Relaxed point defects in Cu2CdSnSe3Te (Cm)

Each is one defect in a periodic cell, named by the atoms that it adds and removes. Nearby atoms may have rearranged, and its site needn't be the most stable one. Unless it was free, the lattice is the bulk crystal's, which may come from another functional.

Sn in place of one Cu atom (Cd6Cu11Se18Sn7Te6, charge +1), loosely relaxed in r2SCAN:
48
Lattice="4.1729 -8.4079 5.8414 -4.1729 -8.4079 -5.8414 8.4723 4.2039 -5.8639" pbc="T T T"
Te 4.251 -4.01 -10.482
Sn 6.172 -8.379 -8.747
Sn 6.368 -0.001 -8.589
Se 2.331 -6.222 -7.151
Se 6.406 -6.365 -7.117
Se 6.376 -2.087 -7.076
Cu 4.293 -2.299 -5.859
Cu 0.378 -6.487 -5.8
Cu 4.367 -6.219 -5.845
Cu 8.46 -1.913 -5.839
Cu 3.985 -10.647 -5.734
Te 4.246 -0.05 -4.664
Te 8.357 -4.152 -4.6
Se 8.403 0.122 -4.577
Se 4.244 -12.659 -4.514
Se 0.084 -8.47 -4.486
Te 4.197 -8.416 -4.508
Te -0.024 -4.271 -4.543
Se 4.247 -4.256 -4.478
Se 8.378 -8.068 -4.108
Sn 6.245 -12.56 -2.868
Cd 10.574 -4.287 -2.917
Sn 2.128 -0.154 -2.91
Cd 2.229 -12.691 -2.78
Sn 2.032 -8.458 -2.781
Cd -2.005 -8.391 -2.85
Cd 2.185 -4.292 -2.797
Sn 6.233 -4.185 -2.829
Cd 6.367 -0.003 -2.837
Cd 6.21 -8.387 -2.568
Se 2.562 -14.965 -1.354
Se 10.043 -2.098 -1.413
Se 6.331 -10.618 -1.16
Se 2.137 -10.521 -1.192
Se 2.086 -6.411 -1.182
Se 10.549 -6.326 -1.217
Se 2.087 -2.121 -1.233
Se 6.175 -2.135 -1.243
Se 6.268 -6.156 -1.146
Sn -0.024 -14.06 -0.367
Cu 8.427 -6.209 -0.059
Cu 0.027 -10.58 -0.024
Cu 4.174 -6.439 0.035
Cu 0.007 -2.063 -0.027
Cu 4.135 -2.081 0.049
Cu 4.224 -10.442 0.055
Se 4.229 -8.438 1.374
Te 4.142 -4.269 1.387

Sn in place of one Cd atom (Cd5Cu12Se18Sn7Te6, charge +2), loosely relaxed in r2SCAN:
48
Lattice="4.1729 -8.4079 5.8414 -4.1729 -8.4079 -5.8414 8.4723 4.2039 -5.8639" pbc="T T T"
Te 4.217 -4.21 -10.392
Sn 6.435 -4.195 -8.691
Se 6.344 -10.442 -7.069
Se 6.355 -6.317 -7.105
Se 6.348 -2.069 -7.101
Se 2.146 -6.265 -7.044
Cu 4.255 -10.639 -5.853
Cu 8.467 -6.415 -5.862
Cu 4.265 -2.223 -5.854
Cu 0.023 -6.432 -5.85
Cu 4.26 -6.186 -5.845
Cu 8.451 -2.004 -5.848
Te 4.189 -8.411 -4.573
Te -0.009 -4.208 -4.564
Te 4.214 -0.002 -4.568
Se 4.265 -12.622 -4.502
Se 0.021 -8.432 -4.491
Se 8.438 -8.422 -4.525
Se 4.247 -4.204 -4.485
Te 8.398 -4.208 -4.537
Se 8.434 -0.004 -4.501
Sn 10.46 -8.339 -2.91
Sn 10.467 -0.054 -2.907
Cd 2.186 -12.618 -2.809
Sn 6.181 -12.609 -2.765
Sn 2.085 -8.388 -2.773
Cd 6.383 -8.391 -2.809
Cd 2.18 -4.201 -2.804
Sn 6.23 -4.202 -2.821
Cd 10.615 -4.21 -2.818
Cd 6.373 -0.015 -2.797
Se 2.104 -14.794 -1.248
Se 2.104 -10.455 -1.224
Se 6.325 -10.548 -1.217
Se 10.524 -6.374 -1.214
Se 2.096 -6.343 -1.199
Se 6.311 -6.244 -1.222
Se 6.318 -2.157 -1.206
Se 2.081 -2.036 -1.237
Cu 0.002 -14.615 -0.031
Cu 4.216 -10.392 -0.006
Cu 4.219 -6.427 -0.007
Cu 8.41 -6.193 -0.015
Cu 0.001 -2.224 -0.002
Cu 4.189 -2.005 -0.036
Te 4.169 -4.208 1.28
Se 4.194 -8.411 1.355
Sn 6.205 -8.423 2.976

Cd in place of one Cu atom (Cd13Cu23Se36Sn12Te12, charge +1), relaxed in r2SCAN:
96
Lattice="-12.6874 0 5.8714 -0.0844 -8.4079 11.6979 -0.0844 8.4079 11.6979" pbc="T T T"
Te -0.05 -0.205 1.44
Cd -6.308 -0.002 3.084
Sn -2.286 -0.006 3.068
Se -2.158 -2.048 4.656
Se -2.138 2.035 4.662
Cu -4.263 -2.219 5.857
Cu -4.242 2.225 5.878
Te -0.112 -4.215 7.131
Se -8.477 0.009 7.243
Te -4.313 -0.004 7.158
Se -0.055 -0.009 7.232
Te -0.099 4.204 7.152
Sn -2.298 -4.15 8.818
Cd -6.364 -4.189 8.92
Sn -6.466 -0.001 8.887
Cd -2.125 0.015 8.916
Cd -6.331 4.201 8.936
Sn -2.266 4.185 8.868
Cd -10.47 -0.009 9
Se -2.383 -6.265 10.359
Se -10.62 -2.189 10.52
Se -2.208 -2.164 10.484
Se -6.408 -2.04 10.5
Se -6.41 2.037 10.498
Se -10.624 2.159 10.531
Se -2.201 2.163 10.495
Se -2.204 6.235 10.47
Cu -0.086 -2.158 11.645
Cu -4.39 -6.419 11.741
Cd -0.096 -6.197 11.727
Cu -8.506 -2.227 11.721
Cu -12.725 -1.981 11.728
Cu -4.3 -1.976 11.719
Cu -12.722 1.974 11.749
Cu -4.301 1.977 11.715
Cu -8.506 2.223 11.73
Cu -0.084 2.217 11.687
Cu -4.297 6.424 11.711
Te -4.365 -4.198 13.014
Te -8.569 -0.008 13.011
Te -0.146 0.018 12.998
Te -4.359 4.202 13.003
Se -8.51 -4.213 13.065
Se -4.322 0.001 13.082
Se -8.528 4.202 13.093
Se -0.107 4.181 13.071
Se -0.114 -4.013 13.203
Sn -6.528 -4.207 14.733
Cd -10.583 -4.134 14.717
Sn -10.729 0.006 14.732
Sn -2.316 0.001 14.716
Sn -6.521 4.202 14.729
Cd -2.25 -4.186 14.844
Cd -6.386 -0.001 14.779
Cd -10.595 4.19 14.78
Cd -2.175 4.205 14.762
Se -10.494 -6.368 16.233
Se -6.415 -6.245 16.344
Se -6.454 -2.174 16.345
Se -10.657 -2.038 16.346
Se -2.246 2.039 16.328
Se -6.46 2.165 16.343
Se -6.455 6.244 16.34
Se -2.24 -2.014 16.367
Se -10.665 2.032 16.352
Se -10.653 6.36 16.357
Cu -0.134 1.984 17.529
Cu -4.346 2.221 17.545
Cu -12.769 6.11 17.509
Cu -8.472 -6.402 17.608
Cu -4.344 -2.232 17.56
Cu -8.55 -1.972 17.571
Cu -8.555 1.976 17.569
Cu -8.547 6.43 17.575
Te -4.444 -0.003 18.825
Te -8.609 -4.187 18.868
Se -4.359 -4.203 18.933
Se -8.582 0.001 18.94
Se -0.139 0.01 18.903
Te -8.628 4.202 18.851
Se -4.389 4.204 18.907
Cd -2.236 -0.076 20.534
Sn -10.724 -4.198 20.642
Cd -10.646 -0.001 20.627
Sn -6.58 -0.009 20.581
Sn -10.786 4.196 20.58
Se -10.699 -2.155 22.22
Se -6.492 -2.044 22.198
Se -6.531 2.045 22.174
Se -10.719 2.161 22.197
Cu -8.588 -2.234 23.423
Cu -12.808 -1.984 23.429
Cu -8.611 2.214 23.405
Te -8.636 -0.006 24.689
Se -4.41 -0.003 24.77
Sn -10.807 -0.062 26.388

One Cu vacancy (Cd12Cu23Se36Sn12Te12, charge -1), relaxed in r2SCAN:
95
Lattice="-12.6874 0 5.8714 -0.0844 -8.4079 11.6979 -0.0844 8.4079 11.6979" pbc="T T T"
Te -0.097 0.198 1.206
Sn -2.181 -0.007 2.983
Cd -6.289 0.01 3.067
Se -2.151 -2.033 4.63
Se -2.165 2.031 4.613
Cu -4.26 -2.211 5.845
Cu -0.051 1.987 5.826
Cu -4.249 2.224 5.863
Te -0.106 4.201 7.14
Te -0.11 -4.197 7.164
Se -8.49 0.027 7.221
Te -4.323 0.001 7.157
Se -0.065 0.016 7.218
Cd -6.342 -4.204 8.915
Sn -2.285 -4.237 8.891
Cd -10.635 0.019 8.852
Sn -6.502 -0.011 8.874
Cd -2.131 0 8.921
Cd -6.348 4.203 8.913
Sn -2.263 4.229 8.883
Se -2.195 -6.203 10.522
Se -2.192 -2.166 10.476
Se -10.63 -2.134 10.475
Se -6.413 -2.047 10.498
Se -6.406 2.031 10.486
Se -10.63 2.172 10.481
Se -2.193 2.175 10.486
Se -2.184 6.267 10.494
Cu -4.303 -6.415 11.663
Cu -8.522 -2.227 11.711
Cu -12.725 -1.976 11.729
Cu -4.293 -1.985 11.708
Cu -4.296 1.98 11.711
Cu -8.52 2.21 11.696
Cu -4.293 6.437 11.716
Cu -0.097 -2.261 11.756
Te -4.35 -4.206 13.006
Te -8.588 -0.004 13.008
Te -0.155 0.005 12.996
Te -4.361 4.205 13.006
Se -8.554 -4.2 13.099
Se -4.319 -0.002 13.083
Se -8.536 4.19 13.08
Se -0.1 4.253 13.052
Sn -6.528 -4.201 14.72
Cd -2.105 -4.199 14.728
Sn -10.754 -0.02 14.743
Sn -2.312 -0.001 14.729
Sn -6.531 4.202 14.725
Cd -10.618 -4.281 14.83
Cd -6.395 0.001 14.769
Cd -10.607 4.213 14.783
Cd -2.161 4.215 14.761
Se -6.436 -6.233 16.339
Se -6.453 -2.163 16.337
Se -2.238 -2.045 16.334
Se -10.668 2.034 16.347
Se -2.233 2.046 16.334
Se -6.451 2.164 16.347
Se -6.462 6.246 16.334
Se -10.673 6.369 16.348
Se -10.68 -6.427 16.374
Se -10.692 -2.056 16.357
Cu -8.561 -6.403 17.504
Cu -4.341 -2.224 17.56
Cu -8.567 -1.998 17.552
Cu -8.555 1.977 17.57
Cu -0.126 1.979 17.572
Cu -12.766 2.237 17.586
Cu -4.334 2.227 17.568
Cu -12.769 6.322 17.646
Cu -8.559 6.435 17.574
Se -12.763 -4.277 18.918
Te -8.629 -4.207 18.868
Se -4.352 -4.203 18.931
Se -8.578 -0.013 18.929
Te -4.392 -0.004 18.858
Te -8.628 4.204 18.867
Se -4.361 4.222 18.92
Sn -10.826 -4.188 20.566
Cd -10.65 0.009 20.628
Sn -6.568 -0.003 20.571
Sn -10.798 4.216 20.586
Cd -2.214 0.078 20.656
Se -10.704 -2.157 22.196
Se -6.49 -2.044 22.188
Se -6.519 2.039 22.18
Se -10.72 2.174 22.203
Cu -8.594 -2.234 23.415
Cu -12.807 -1.974 23.428
Cu -8.604 2.226 23.425
Te -8.648 -0.012 24.699
Se -12.823 -0.002 24.818
Se -4.4 0.021 24.775
Sn -10.792 0.017 26.444
